Relaxed point defects in Ca2GeO4 (I4/mmm)

Each is one defect in a periodic cell, named by the atoms that it adds and removes. Nearby atoms may have rearranged, and its site needn't be the most stable one. Unless it was free, the lattice is the bulk crystal's, which may come from another functional.

Ga in place of one Ge atom (Ca18GaGe8O36, charge -1), relaxed in r2SCAN:
63
Lattice="-5.5955 -5.5955 -5.8532 -5.5955 5.5955 -5.8532 5.5955 -5.5955 -5.8532" pbc="T T T"
O -5.597 -5.506 -15.585
O -3.753 -7.411 -13.612
O -3.709 -3.744 -13.594
Ca -1.851 -5.587 -13.418
Ca -5.595 -1.887 -13.418
Ca -1.823 -1.837 -13.413
O -1.866 -7.44 -11.73
O -3.732 -5.603 -11.66
O 0 -5.596 -11.695
O -5.595 -3.761 -11.728
Ge -3.73 -3.733 -11.701
O -1.872 -3.736 -11.686
Ge 0 -3.734 -11.685
O -7.41 -1.872 -11.691
O -3.78 -1.872 -11.691
O -9.281 -0.027 -11.664
O -1.908 -0.028 -11.667
Ga 0.001 -0.005 -11.694
O 0.001 -1.913 -11.623
Ca -1.83 -9.355 -10.006
Ca -1.854 -5.606 -10.01
Ca -9.337 -1.841 -10.014
Ca -5.594 -1.846 -10.007
Ca -1.852 -1.839 -10.015
O -0.001 -7.491 -9.823
O 0.002 -3.803 -9.781
O -7.448 -3.718 -9.805
O -3.745 -3.716 -9.804
O -7.373 0.033 -9.82
O -3.815 0.035 -9.822
O -1.914 -5.641 -7.775
O 1.915 -5.643 -7.776
O -5.594 -1.78 -7.778
O -1.842 -1.82 -7.758
O -5.596 1.865 -7.738
O -1.883 1.854 -7.742
Ca -3.756 -3.782 -7.557
Ca 3.758 -3.783 -7.557
Ca -0.001 -3.704 -7.559
Ca -3.744 0.009 -7.565
Ca -3.772 3.759 -7.56
Ca 0.001 -0.005 -7.543
O 0.001 -5.557 -5.957
O -5.595 -3.694 -5.955
Ge -1.861 -5.598 -5.873
Ge 1.863 -5.598 -5.874
O -1.884 -3.73 -5.928
O 1.885 -3.73 -5.933
Ge -5.595 -1.868 -5.882
Ge -1.871 -1.873 -5.859
Ge 1.872 -1.873 -5.86
O -3.729 -1.844 -5.875
O 0.001 -1.887 -5.838
O -1.862 -0.007 -5.811
O -3.722 1.859 -5.837
Ge -1.864 1.862 -5.849
Ca -3.764 -3.759 -4.152
Ca -3.74 -0.01 -4.157
Ca 0 -0.006 -4.17
Ca 0.001 -3.746 -4.148
O -1.883 -1.925 -3.967
O 1.884 -1.929 -3.968
O 0.002 -0.084 -1.968

Ga in place of one Ge atom (Ca18GaGe8O36, charge +1), loosely relaxed in r2SCAN:
63
Lattice="-5.5955 -5.5955 -5.8532 -5.5955 5.5955 -5.8532 5.5955 -5.5955 -5.8532" pbc="T T T"
O -5.595 -4.591 -15.684
O -3.75 -7.346 -13.666
O -3.647 -3.754 -13.61
Ca -5.595 -5.571 -13.487
Ca -5.595 -1.938 -13.472
Ca -1.932 -5.54 -13.416
Ca -9.295 -1.871 -13.438
Ca -1.894 -1.872 -13.438
Ge -3.735 -7.451 -11.76
O -5.595 -3.909 -11.828
O -1.858 -7.553 -11.721
Ge 0.001 -7.397 -11.692
O -3.61 -5.606 -11.675
Ge -3.739 -3.757 -11.715
O -1.868 -3.665 -11.659
O -7.319 -1.897 -11.702
O -3.871 -1.896 -11.702
Ge 0 -3.689 -11.638
O -9.274 -0.055 -11.542
O -1.915 -0.056 -11.542
O 0.001 -9.519 -11.197
O 0.001 -1.874 -11.118
Ca -1.845 -5.609 -9.998
Ca -9.089 -1.924 -10.023
Ca -2.1 -1.926 -10.023
O 0.001 -7.231 -9.857
Ca -5.595 -1.921 -9.942
O 0 -4.093 -9.808
O -7.388 -3.718 -9.819
O -3.804 -3.717 -9.819
O -7.268 0.025 -9.829
O -3.922 0.026 -9.829
O -2.059 -5.669 -7.776
O 2.061 -5.669 -7.776
O -1.844 -1.753 -7.813
O -1.95 1.838 -7.756
O -5.594 2.187 -7.658
Ca -3.736 -3.86 -7.558
Ca 3.738 -3.861 -7.558
Ca 0.001 -3.668 -7.614
O -5.595 -2.327 -7.621
Ca -3.662 0.055 -7.563
O -5.595 0.005 -6.204
O 0.001 -5.563 -6.149
O -1.809 -3.724 -5.971
O 1.812 -3.724 -5.972
O 0.001 -1.753 -5.95
Ge -1.827 -5.617 -5.905
Ge 1.828 -5.616 -5.905
O -3.736 -1.958 -5.869
Ge -1.86 -1.856 -5.907
Ge -1.855 1.838 -5.861
Ga -5.595 5.426 -5.942
O -1.985 -0.011 -5.822
O -3.727 1.93 -5.805
Ca -3.48 -3.69 -4.16
Ca 3.479 -3.69 -4.16
Ca 0 -0.035 -4.179
Ca 0.001 -3.7 -4.14
Ca -3.749 -0.015 -4.145
O -1.811 -1.935 -4.006
O 1.812 -1.935 -4.006
O 0.001 -0.052 -1.935

Ga in place of one Ge atom (Ca18GaGe8O36, atomic moments summing to 0.9 μB), loosely relaxed in r2SCAN:
63
Lattice="-5.5955 -5.5955 -5.8532 -5.5955 5.5955 -5.8532 5.5955 -5.5955 -5.8532" pbc="T T T"
O -5.595 -5.172 -15.63
O -3.797 -7.376 -13.64
O -3.692 -3.736 -13.6
Ca -5.595 -5.575 -13.399
Ca -1.947 -5.55 -13.414
Ca -9.333 -1.851 -13.42
Ca -5.595 -1.866 -13.438
Ca -1.857 -1.851 -13.42
O -1.866 -7.449 -11.763
O 0 -9.324 -11.652
O -3.71 -5.6 -11.671
O -5.595 -3.817 -11.741
Ge -7.45 -3.736 -11.703
Ge -3.74 -3.736 -11.703
O -1.877 -3.706 -11.683
Ge 0.001 -3.724 -11.667
O -7.347 -1.876 -11.685
O -3.843 -1.876 -11.685
Ga 0.001 -0.088 -11.692
O -9.273 -0.054 -11.604
O -1.916 -0.055 -11.606
O 0.001 -1.916 -11.283
Ca -1.857 -5.615 -10.006
Ca -9.174 -1.892 -10.018
Ca -5.595 -1.884 -9.981
Ca -2.015 -1.891 -10.018
O -0.001 -7.35 -9.86
O 0.001 -4.066 -9.807
O -7.44 -3.718 -9.803
O -3.751 -3.717 -9.803
O -7.313 0.035 -9.815
O -3.876 0.036 -9.816
O -1.98 -5.662 -7.773
O 1.98 -5.663 -7.774
O -1.797 -1.783 -7.787
O -5.594 -2.152 -7.735
O -1.902 1.859 -7.747
O -5.595 2.118 -7.7
Ca 0 -3.685 -7.593
Ca -3.649 0.045 -7.561
Ca -3.769 -3.842 -7.548
Ca 3.77 -3.842 -7.548
O -5.595 0.001 -6.156
O 0.001 -5.521 -6.037
O -1.889 -3.724 -5.953
O 1.891 -3.724 -5.956
Ge -1.847 -5.597 -5.88
Ge 1.848 -5.596 -5.88
O -3.728 -1.854 -5.908
Ge -1.866 -1.867 -5.879
Ge 1.867 -1.867 -5.88
Ge -5.595 -1.836 -5.878
O 0.001 -1.862 -5.833
O -1.884 -0.005 -5.82
O -3.717 1.889 -5.831
Ca -3.673 -3.701 -4.163
Ca 3.673 -3.701 -4.163
Ca -3.737 -0.02 -4.153
Ca 0.001 -0.024 -4.155
Ca 0.001 -3.714 -4.134
O -1.892 -1.929 -3.985
O 1.894 -1.931 -3.985
O 0.002 -0.108 -1.915
